Relaxed point defects in Zr3TiO8 (I-42m)

Each is one defect in a periodic cell, named by the atoms that it adds and removes. Nearby atoms may have rearranged, and its site needn't be the most stable one. Unless it was free, the lattice is the bulk crystal's, which may come from another functional.

Sr in place of one Zr atom (O40SrTi5Zr14), loosely relaxed in r2SCAN:
60
Lattice="7.5622 2.5207 -5.2308 -2.5207 7.5622 -5.2308 7.5622 2.5207 5.2308" pbc="T T T"
Zr 7.753 9.983 -7.873
Zr 5.081 7.64 -7.795
O 1.34 8.666 -6.795
O 6.506 8.737 -6.83
O 6.178 6.275 -6.25
O 3.931 8.93 -6.27
O 8.97 8.967 -6.293
Ti 5.095 4.992 -5.353
Zr 2.617 7.524 -5.302
Sr 12.44 12.427 -5.252
Zr 7.602 7.601 -5.248
Ti 10.012 10.043 -5.125
O 11.09 8.722 -4.451
O 4.105 6.268 -4.416
O 9.087 6.376 -4.254
O 6.279 9.084 -4.314
O 8.789 11.222 -4.298
O 6.056 4.053 -4.11
O -0.935 6.09 -4.128
O 8.719 8.739 -3.689
O 3.785 8.753 -3.735
O 3.496 3.551 -3.625
O 8.808 3.748 -3.626
O 1.668 6.502 -3.625
O 6.651 6.619 -3.593
O 11.247 11.249 -3.61
Zr 5.033 7.511 -2.704
Zr 7.581 10.031 -2.679
Zr 4.939 2.48 -2.643
Zr 2.497 4.949 -2.592
Zr 10.075 7.542 -2.642
Zr 7.435 5.063 -2.545
O 4.107 5.941 -1.824
O 11.154 9.042 -1.754
O 11.008 4.055 -1.664
O 8.941 6.144 -1.655
O 6.261 8.844 -1.672
O 1.044 3.922 -1.604
O 6.095 3.851 -1.601
O 3.424 8.438 -1.203
O 3.665 3.657 -1.026
O 6.441 6.333 -0.991
O 11.335 6.49 -0.959
O 8.784 8.682 -1.012
O 8.571 3.738 -0.921
Zr 5.062 5.043 -0.058
Ti 7.544 7.61 -0.126
Ti 7.51 2.511 0.002
Zr 9.983 5.084 -0.013
O 1.454 1.436 0.153
Ti 2.839 2.748 0.295
O 6.475 3.729 0.968
O 8.563 6.451 0.951
O 3.862 1.339 1.055
O 3.947 3.812 1.579
O 5.912 6.122 1.585
O 8.982 4.054 1.968
Zr 5.07 2.38 2.633
Zr 7.378 5.145 2.553
O 6.292 3.754 3.598

Sr in place of one Zr atom (O40SrTi5Zr14, charge -1, atomic moments summing to 0.9 μB), loosely relaxed in r2SCAN:
60
Lattice="7.5622 2.5207 -5.2308 -2.5207 7.5622 -5.2308 7.5622 2.5207 5.2308" pbc="T T T"
O 3.884 8.906 -8.888
Zr 5.036 7.522 -7.839
Zr 7.695 10.11 -7.704
O 6.582 8.55 -6.947
O 1.417 8.754 -6.818
O 6.113 6.15 -6.257
O 4.003 8.843 -6.225
O 9.012 9.032 -6.182
Ti 5.072 5.057 -5.181
Zr 2.499 7.591 -5.247
Zr 7.545 7.577 -5.226
Ti 10.123 10.121 -5.145
O 6.122 3.811 -4.27
O 3.813 6.14 -4.315
O 9.086 6.179 -4.265
O 11.205 8.9 -4.297
O 6.222 9.092 -4.35
O 8.915 11.183 -4.238
O 6.373 6.587 -3.802
O 8.689 3.017 -3.689
O 3.597 3.598 -3.591
O 1.399 6.482 -3.611
O 3.568 8.614 -3.635
O 8.601 8.584 -3.561
Sr 7.653 4.981 -2.663
Zr 5.048 7.55 -2.681
Zr 10.147 7.522 -2.68
Zr 5.071 2.53 -2.634
Zr 2.525 5.044 -2.592
Zr 7.569 10.109 -2.638
O 5.991 9.119 -1.763
O 4.057 6.068 -1.699
O 11.002 9.064 -1.699
O 1.028 4.035 -1.593
O 11.135 4.13 -1.618
O 6.071 3.772 -1.414
O 9.057 6.402 -1.367
O 3.572 3.754 -0.988
O 6.396 6.527 -0.956
O 11.552 6.495 -0.978
O 3.595 8.657 -1.015
O 1.332 1.445 -0.914
O 8.815 3.622 -0.904
O 8.498 8.937 -0.922
Ti 2.573 2.524 -0.058
Ti 7.533 2.563 -0.067
Ti 7.749 7.472 -0.117
Zr 4.985 10.034 -0.075
Zr 5.083 5.028 -0.021
Zr 10.105 5.1 0.049
O 6.247 8.39 0.807
O 3.649 1.433 1.003
O 6.529 3.637 1.049
O 8.683 6.449 1.083
O 4.07 3.987 1.608
O 9.093 4.102 1.713
O 6.058 6.023 1.653
Zr 5.094 2.542 2.603
Zr 7.568 5.055 2.658
O 6.507 3.578 3.614

Sr in place of one Zr atom (O96SrTi12Zr35, charge -2), relaxed in r2SCAN:
144
Lattice="7.5622 7.5622 5.2308 7.5622 -7.5622 -5.2308 -5.0415 5.0415 -10.4616" pbc="T T T"
O 1.025 -0.988 -14.525
O 3.812 -1.269 -14.044
Zr 2.578 0.018 -13.05
O 4.125 1.031 -12.15
O -0.91 1.004 -12.138
O 1.219 -1.134 -12.004
O 3.737 -1.373 -11.399
O 6.575 1.349 -11.404
O 1.499 1.386 -11.407
O -1.26 3.609 -11.368
Zr 0.072 0.016 -10.462
Zr 5.134 0.003 -10.482
Ti -2.521 2.552 -10.511
Zr 5.029 5.012 -10.457
Ti 7.619 2.526 -10.396
Ti 2.567 2.553 -10.414
O 8.732 1.255 -9.562
O 6.309 3.549 -9.554
O 1.468 -1.413 -9.465
O 6.507 -1.422 -9.513
O -1.348 1.437 -9.527
O 3.716 1.372 -9.547
O 1.381 3.658 -9.499
O 3.675 6.415 -9.478
O 3.898 3.909 -8.853
O 1.164 6.161 -8.878
O 5.932 -4.012 -8.759
O 4.075 -1.025 -8.8
O 6.13 1.009 -8.801
O 1.095 1.067 -8.843
O 8.813 3.764 -8.786
O -0.981 4.114 -8.753
O 6.044 5.978 -8.77
Zr 2.527 -0.071 -7.888
Zr 7.653 -0.065 -7.938
Zr 4.996 2.448 -7.874
Zr -0.079 2.471 -7.891
Zr 0.041 7.573 -7.862
Zr 5.061 -2.475 -7.768
Zr 10.054 2.42 -7.839
Zr -2.551 4.999 -7.777
Zr 2.487 4.984 -7.84
Zr 7.583 5.055 -7.793
Zr 5.112 7.528 -7.814
O 1.672 8.463 -6.964
O 1.553 -1.53 -6.856
O 6.549 -1.395 -6.86
O 3.413 1.476 -6.944
O 8.44 1.513 -6.924
O 1.319 3.575 -6.877
O 6.328 3.668 -6.87
O -1.372 6.47 -6.881
O 3.592 -3.579 -6.842
O 11.304 3.697 -6.767
O 3.718 6.328 -6.841
O 3.972 -1.143 -6.169
O 9.028 -1.057 -6.239
O 0.938 1.1 -6.229
O 5.956 1.23 -6.171
O 3.764 3.834 -6.183
O 1.196 6.098 -6.238
O 6.271 6.189 -6.177
O 6.194 -3.815 -6.126
O 11.021 1.198 -6.142
O -1.316 3.947 -6.143
O 8.767 3.94 -6.127
O 4.088 8.743 -6.107
Ti 5.008 5.004 -5.421
Ti 5.087 -5.082 -5.284
Zr 2.379 2.451 -5.271
Ti -0.018 5.01 -5.325
Ti 10.062 5.039 -5.344
Zr 2.596 7.461 -5.259
Zr 2.584 -2.567 -5.177
Zr 7.615 -2.465 -5.243
Ti 5.018 0.012 -5.16
Zr 7.413 2.546 -5.243
Zr 12.449 2.55 -5.189
Sr 2.528 12.585 -5.229
Ti 10.022 0.029 -5.106
O 4.007 -3.949 -4.261
O 9.093 -3.767 -4.343
O 6.222 -1.102 -4.264
O 11.287 -1.089 -4.29
O 3.709 1.038 -4.327
O 8.797 1.172 -4.289
O 0.92 3.759 -4.336
O 5.976 3.894 -4.294
O 3.992 6.041 -4.265
O 11.023 3.913 -4.225
O 4.043 11.029 -4.049
O 8.732 -1.326 -3.655
O 1.224 1.283 -3.681
O 1.51 6.377 -3.659
O 3.649 -1.484 -3.571
O 6.339 1.426 -3.629
O 11.382 1.44 -3.575
O 6.606 6.564 -3.592
O 6.698 -3.457 -3.524
O 3.368 3.426 -3.534
O 8.425 3.521 -3.514
O 3.508 8.451 -3.522
Zr 10.112 -2.493 -2.652
Zr 2.517 0.002 -2.652
Zr 7.539 0.051 -2.659
Zr 5.126 -2.512 -2.601
Zr 12.571 0.025 -2.646
Zr -0.034 2.58 -2.636
Zr 4.998 2.585 -2.596
Zr 10 2.581 -2.57
Zr 2.601 5.045 -2.575
Zr 7.588 5.1 -2.573
Zr 5.099 7.536 -2.646
O 11.084 -0.991 -1.682
O 4.041 0.997 -1.704
O 13.866 1.248 -1.668
O 1.004 4.094 -1.713
O 6.073 4.061 -1.668
O 5.883 9.153 -1.714
O 6.15 -1.025 -1.634
O 8.974 1.058 -1.632
O 4.06 6.102 -1.636
O 1.513 1.524 -1.179
O 8.695 -1.437 -1.001
O 6.428 1.467 -1.002
O 6.496 6.51 -0.988
O 11.387 1.409 -0.908
O 8.716 3.622 -0.91
O 3.667 3.669 -0.948
Zr 5.074 0.032 -0.007
Ti 2.525 2.498 -0.007
Ti 7.586 2.473 0.033
Zr 5.095 5.086 -0.004
Ti 7.537 7.572 0.165
O 3.816 1.528 0.894
O 6.524 3.733 0.919
O 6.257 8.719 0.908
O 8.745 6.363 0.966
O 6.234 6.235 1.551
O 9.117 3.952 1.688
O 4.133 4.1 1.694
Zr 7.575 5.028 2.569
O 8.861 6.247 3.599
O 6.072 5.983 4.07
